Relaxed structures from a DFT study of the (338)[1-10] symmetric tilt grain boundary in C11b WSi2

They can include metastable forms and reference structures, such as a clean host or a free molecule. Learned potentials proposed many of the starting structures, and made any amorphous part.

The cleaved cell (168 Si and 84 W atoms), relaxed in r2SCAN:
252
Lattice="9.0838 0 0 2.2709 14.8167 0 0 0 38.916" pbc="T T F"
Si 8.935 14.319 6.206
Si 5.881 4.184 6.637
Si 8.717 0.781 6.742
Si 8.757 11.901 6.933
Si 4.28 11.965 6.884
W 6.342 1.825 7.317
Si 3.889 5.309 7.39
W 2.051 1.534 7.61
W 6.522 13.172 7.723
W 10.978 13.191 7.7
Si 4.453 9.711 7.848
Si 8.942 9.674 7.884
Si 1.778 6.448 8
Si 6.481 6.367 7.998
W 8.7 2.707 8.336
W 4.142 2.907 8.365
Si 4.212 14.017 8.391
Si 1.828 4.025 8.627
Si 1.91 10.822 8.614
Si 6.482 10.847 8.594
Si 8.742 14.183 8.587
W 4.17 7.351 8.877
W 8.684 7.375 8.91
Si 6.493 3.9 9.023
Si 4.209 0.453 9.126
Si 8.707 0.413 9.273
Si 1.912 8.406 9.528
Si 6.432 8.404 9.535
W 4.169 11.81 9.531
W 8.729 11.819 9.545
Si 8.737 4.946 9.694
Si 4.156 4.942 9.861
W 1.899 1.461 10.096
W 6.443 1.473 10.06
Si 6.453 12.859 10.237
Si 10.995 12.84 10.261
Si 4.167 9.423 10.421
Si 8.7 9.407 10.45
W 1.905 5.964 10.622
W 6.424 5.959 10.64
Si 4.158 2.519 10.86
Si 8.727 2.517 10.859
Si 4.174 13.897 11.059
Si 8.71 13.879 11.117
W 1.902 10.452 11.27
W 6.438 10.46 11.271
Si 4.168 7.014 11.395
Si 8.708 7 11.392
Si 1.898 3.582 11.587
Si 6.442 3.563 11.637
W 4.164 0.108 11.856
W 8.711 0.104 11.884
Si 4.164 11.473 12.073
Si 8.703 11.461 12.082
Si 1.893 8.04 12.201
Si 6.441 8.049 12.204
W 4.176 4.58 12.435
W 8.713 4.579 12.422
Si 1.897 1.104 12.705
Si 6.438 1.115 12.672
Si 6.425 12.511 12.885
Si 10.973 12.507 12.893
W 4.165 9.07 13.044
W 8.709 9.065 13.056
Si 1.902 5.614 13.186
Si 6.453 5.618 13.19
Si 4.173 2.173 13.436
Si 8.716 2.179 13.446
W 4.156 13.538 13.69
W 8.697 13.539 13.689
Si 1.887 10.088 13.844
Si 6.432 10.091 13.84
Si 4.18 6.664 14.01
Si 8.724 6.662 14.003
W 1.901 3.19 14.237
W 6.455 3.186 14.239
Si 6.426 14.553 14.469
Si 10.966 14.555 14.481
Si 4.151 11.148 14.673
Si 8.692 11.139 14.684
W 1.9 7.69 14.808
W 6.464 7.692 14.812
Si 4.185 4.241 14.93
Si 8.732 4.215 15.017
Si 1.88 0.766 15.312
Si 6.426 0.763 15.306
W 1.868 12.148 15.482
W 6.413 12.151 15.48
Si 4.167 8.736 15.578
Si 8.722 8.712 15.623
Si 1.935 5.278 15.767
Si 6.481 5.276 15.758
W 4.17 1.818 16.038
W 8.716 1.817 16.062
Si 4.115 13.173 16.323
Si 8.66 13.156 16.339
W 4.205 6.321 16.504
Si 1.894 9.751 16.483
Si 6.442 9.758 16.482
W 8.749 6.306 16.583
Si 1.929 2.818 16.871
Si 6.47 2.805 16.868
Si 10.885 14.146 17.12
Si 6.348 14.151 17.11
Si 4.281 3.986 17.332
W 8.689 10.743 17.297
W 4.154 10.763 17.277
Si 1.92 7.317 17.398
Si 6.494 7.316 17.395
Si 8.838 3.917 17.609
W 1.79 0.418 17.886
W 6.333 0.413 17.877
Si 4.269 8.383 18.067
Si 8.712 8.312 18.199
Si 6.388 11.776 18.247
W 2.117 4.914 18.342
W 6.594 4.922 18.304
Si 1.847 11.755 18.271
Si 4.01 1.35 18.498
Si 8.552 1.365 18.514
Si 8.997 5.845 19.136
W 1.876 9.319 19.079
W 6.42 9.327 19.117
Si 4.059 12.886 19.106
Si 8.604 12.858 19.104
Si 4.486 4.314 19.608
Si 3.177 6.926 19.553
Si 2.217 2.711 19.686
Si 6.871 2.739 19.666
Si 5.784 6.829 19.701
W 6.281 13.903 19.722
W 10.815 13.901 19.716
Si 8.668 10.341 19.8
Si 4.066 10.42 19.761
Si 9.302 7.844 20.586
W 4.853 1.702 20.713
W 0.302 1.623 20.755
Si 7.281 5.122 20.805
Si 2.198 5.117 20.89
Si 4.797 8.498 21.171
W 2.702 11.906 21.209
W 7.255 11.883 21.191
Si 2.539 0.535 21.301
Si 7.058 0.525 21.283
Si 9.336 3.963 21.664
Si 4.811 3.991 21.807
W 7.05 7.443 21.887
W 2.531 7.466 21.892
Si 4.999 10.994 21.993
Si 9.536 10.977 22.013
Si 2.668 14.314 22.138
Si 7.209 14.324 22.128
W 2.572 2.976 22.435
W 7.106 2.993 22.392
Si 4.798 6.429 22.637
Si 9.352 6.457 22.665
Si 7.198 9.842 22.769
Si 2.554 9.857 22.784
W 4.879 13.305 22.981
W 9.411 13.309 22.976
Si 0.314 1.934 23.244
Si 4.843 1.919 23.24
Si 7.087 5.395 23.44
Si 2.559 5.392 23.454
W 4.865 8.854 23.621
W 9.415 8.846 23.659
Si 2.627 12.27 23.763
Si 7.167 12.262 23.752
Si 2.6 0.876 23.97
Si 7.143 0.884 23.977
W 9.379 4.348 24.229
W 4.838 4.358 24.257
Si 2.589 7.823 24.435
Si 7.133 7.82 24.418
Si 4.871 11.252 24.596
Si 9.409 11.256 24.607
W 2.596 14.694 24.799
W 7.149 14.693 24.799
Si 2.575 3.312 25.019
Si 7.12 3.315 25.016
Si 4.857 6.766 25.212
Si 9.395 6.767 25.218
W 2.601 10.229 25.411
W 7.133 10.228 25.41
Si 4.88 13.658 25.56
Si 9.418 13.661 25.56
Si 4.86 2.261 25.829
Si 9.398 2.264 25.829
W 2.584 5.725 26.03
W 7.121 5.727 26.021
Si 4.869 9.204 26.205
Si 9.403 9.19 26.175
Si 2.599 12.624 26.405
Si 7.14 12.62 26.404
W 2.588 1.246 26.587
W 7.135 1.255 26.612
Si 4.86 4.694 26.821
Si 9.391 4.701 26.811
Si 2.59 8.154 27.003
Si 7.134 8.162 27.024
W 4.863 11.593 27.186
W 9.417 11.602 27.197
Si 0.319 0.217 27.423
Si 4.875 0.22 27.434
Si 2.585 3.658 27.638
Si 7.133 3.653 27.649
W 4.85 7.112 27.779
W 9.41 7.119 27.783
Si 2.594 10.582 28.017
Si 7.138 10.592 28.038
Si 4.865 13.991 28.212
Si 9.409 13.999 28.222
W 4.851 2.63 28.409
W 9.413 2.638 28.413
Si 2.586 6.084 28.623
Si 7.131 6.082 28.6
Si 4.869 9.537 28.791
Si 9.401 9.541 28.79
W 2.607 12.969 28.983
W 7.127 12.966 28.971
Si 2.627 1.567 29.153
Si 7.12 1.626 29.322
Si 4.848 5.042 29.378
Si 9.414 5.053 29.386
W 7.134 8.495 29.54
W 2.593 8.484 29.556
Si 4.897 11.926 29.883
Si 9.369 11.941 29.892
Si 0.288 0.614 30.065
Si 4.885 0.644 30.166
W 2.59 3.997 30.21
W 7.124 4.082 30.167
Si 4.872 7.461 30.329
Si 9.396 7.472 30.331
Si 2.596 10.887 30.626
Si 7.134 10.85 30.691
W 4.872 14.313 30.735
W 9.408 14.263 30.72
Si 4.9 3.019 31.005
Si 9.316 3.057 31.036
Si 7.131 6.437 31.224
Si 2.588 6.409 31.289
W 4.855 9.766 31.302
W 9.421 9.785 31.306
Si 2.221 1.786 31.562
Si 7.137 13.489 31.555
Si 2.591 13.594 31.575
W 4.885 5.446 31.825
W 9.375 5.474 31.84
Si 2.595 8.924 32.079
Si 5.087 7.722 32.71
Si 9.175 7.761 32.71
